Relaxed structures from a DFT study of the aqueous equilibrium [Pd(H2O)4]²⁺ + Cl⁻ ⇌ [PdCl(H2O)3]⁺ + H2O

They can include metastable forms and fragments. Learned potentials proposed many of the starting structures.

A dissolved species (8 H, 4 O and 1 Pd atoms, charge +2, singlet), relaxed in B3LYP-D4 in a continuum of water:
13
pbc="F F F"
Pd -0.009 0 0.061
O 0.393 1.973 0.372
O 1.848 -0.24 -0.746
O -1.841 0.235 0.927
O -0.477 -1.96 -0.245
H 1.304 2.221 0.125
H -0.193 2.558 -0.145
H 1.835 -0.171 -1.72
H 2.241 -1.111 -0.547
H -1.884 1.003 1.528
H -2.547 0.374 0.267
H -0.971 -2.347 0.502
H 0.301 -2.534 -0.379

A dissolved species (8 H, 4 O and 1 Pd atoms, charge +2, singlet), relaxed in B3LYP-D4 in a continuum of water:
13
pbc="F F F"
Pd -0.144 -0.071 0.001
O -0.797 1.254 1.407
O 0.449 -1.423 -1.405
O 0.495 -1.318 1.481
O -0.852 1.149 -1.471
H 0.213 -1.03 2.37
H -1.438 1.899 1.054
H 1.329 -1.213 -1.77
H -0.316 1.958 -1.568
H -0.856 0.725 -2.35
H 0.517 -2.33 -1.051
H 1.468 -1.381 1.517
H -0.067 1.781 1.783

A dissolved species (8 H, 4 O and 1 Pd atoms, charge +2, singlet), relaxed in B3LYP-D4 in a continuum of water:
13
pbc="F F F"
Pd 0.09 -0.013 0.044
O 1.91 -0.551 -0.704
O -1.682 0.574 0.858
O 0.993 0.285 1.849
O -0.75 -0.365 -1.776
H -1.896 1.501 0.64
H -1.425 0.299 -2.011
H 0.423 0.754 2.487
H 2.294 -1.319 -0.241
H 1.875 -0.796 -1.648
H -1.203 -1.229 -1.812
H -2.437 0.045 0.538
H 1.809 0.816 1.777

A dissolved species with 12 outer waters (32 H, 16 O and 1 Pd atoms, charge +2, singlet), relaxed in B3LYP-D4 in a continuum of water:
49
pbc="F F F"
Pd -0.249 -0.799 0.515
O 1.579 -1.427 -0.14
O -2.073 -0.158 1.148
O 0.613 -0.24 2.287
O -1.064 -1.396 -1.256
H -1.953 0.535 1.851
H -1.202 -0.578 -1.822
H -0.014 0.35 2.778
H 2.176 -1.784 0.601
H 1.487 -2.133 -0.845
H -1.966 -1.84 -1.129
H -2.618 0.278 0.406
H 1.417 0.344 2.123
O -5.417 -0.884 -1.387
H -6.185 -0.936 -0.796
H -5.788 -0.863 -2.284
O -1.24 1.595 2.96
H -1.621 1.989 3.759
H -0.752 2.311 2.466
O -3.472 0.997 -0.709
H -2.845 1.031 -1.466
H -4.189 0.385 -0.988
O 2.56 1.484 1.828
H 2.802 1.373 0.877
H 3.386 1.421 2.331
O 0.33 3.214 1.5
H 0.239 3.004 0.544
H 1.172 2.777 1.742
O 0.425 2.48 -1.24
H 1.279 1.984 -1.174
H 0.635 3.282 -1.744
O 5.237 -0.563 0.947
H 5.752 -0.126 1.644
H 4.779 0.161 0.49
O 2.699 0.989 -0.838
H 2.383 0.06 -0.75
H 3.437 0.973 -1.465
O 3.212 -2.235 1.702
H 3.978 -1.63 1.536
H 2.875 -1.991 2.578
O -3.331 -2.621 -0.893
H -4.115 -2.058 -1.097
H -3.416 -3.4 -1.463
O -1.375 0.905 -2.506
H -0.692 1.516 -2.12
H -1.334 1.008 -3.468
O 0.964 -3.147 -2.051
H 1.38 -2.978 -2.91
H 0.114 -2.658 -2.072

A dissolved species (1 Cl, 6 H, 3 O and 1 Pd atoms, charge +1, singlet), relaxed in B3LYP-D4 in a continuum of water:
11
pbc="F F F"
Pd -0.01 -0.201 -0.306
Cl 0.174 -1.668 -2.04
O -0.437 -1.72 1
O 0.422 1.371 -1.546
O -0.219 1.192 1.255
H 0.309 -1.902 1.602
H -0.62 -2.564 0.547
H 0.614 1.086 -2.458
H -0.326 1.994 -1.615
H 0.626 1.624 1.477
H -0.533 0.789 2.085

A dissolved species (1 Cl, 6 H, 3 O and 1 Pd atoms, charge +1, singlet), relaxed in B3LYP-D4 in a continuum of water:
11
pbc="F F F"
Pd 0.009 -0.112 0.419
Cl -0.759 -0.856 2.434
O 0.72 0.62 -1.418
O -0.22 -1.979 -0.39
O 0.37 1.74 1.215
H 1.296 -0.02 -1.874
H -0.005 0.806 -2.043
H -0.802 -1.972 -1.173
H -0.621 -2.613 0.233
H -0.157 1.929 2.013
H 0.17 2.456 0.584

A dissolved species (1 Cl, 6 H, 3 O and 1 Pd atoms, charge +1, singlet), relaxed in B3LYP-D4 in a continuum of water:
11
pbc="F F F"
Pd 0.273 0.013 0.361
Cl 2.145 0.371 1.616
O -0.745 1.419 1.449
O -1.474 -0.281 -0.768
O 1.217 -1.479 -0.672
H -0.185 2.159 1.748
H -1.399 0.092 -1.665
H 1.148 -1.358 -1.637
H -1.679 -1.225 -0.896
H 2.171 -1.53 -0.476
H -1.473 1.819 0.938

A dissolved species with 12 outer waters (1 Cl, 30 H, 15 O and 1 Pd atoms, charge +1, singlet), relaxed in B3LYP-D4 in a continuum of water:
47
pbc="F F F"
Pd 0.967 0.429 0.682
Cl 1.268 0.436 2.976
O 0.562 0.481 -1.346
O 1.174 -1.604 0.615
O 0.933 2.454 0.71
H 1.279 0.054 -1.894
H -0.305 0.032 -1.545
H 0.448 -2.059 0.091
H 1.157 -2.055 1.517
H 0.126 2.842 1.174
H 0.996 2.865 -0.204
O -0.815 -2.857 -0.589
H -1.272 -2.151 -1.113
H -0.595 -3.569 -1.209
O -3.24 3.073 0.27
H -3.009 3.319 -0.638
H -3.269 2.084 0.272
O 2.656 -0.452 -2.68
H 3.074 -1.1 -2.051
H 2.543 -0.917 -3.523
O 1.301 3.615 -1.639
H 2.063 3.109 -2.025
H 0.568 3.478 -2.258
O -1.843 -0.638 -1.685
H -2.329 -0.534 -2.516
H -2.42 -0.264 -0.964
O -1.15 3.442 1.956
H -1.046 4.386 2.148
H -1.929 3.379 1.343
O 3.591 -2.033 -0.713
H 2.765 -1.976 -0.183
H 3.704 -2.976 -0.908
O 3.453 2.197 -2.526
H 3.226 1.246 -2.646
H 3.824 2.48 -3.376
O -3.23 0.34 0.404
H -4.125 -0.025 0.484
H -2.752 0.054 1.232
O -1.626 -3.186 2.02
H -2.307 -3.855 2.184
H -1.455 -3.191 1.048
O -1.967 -0.503 2.633
H -1.861 -1.47 2.473
H -1.061 -0.169 2.761
O 0.957 -2.899 2.897
H 0.968 -2.205 3.577
H 0.003 -3.11 2.76
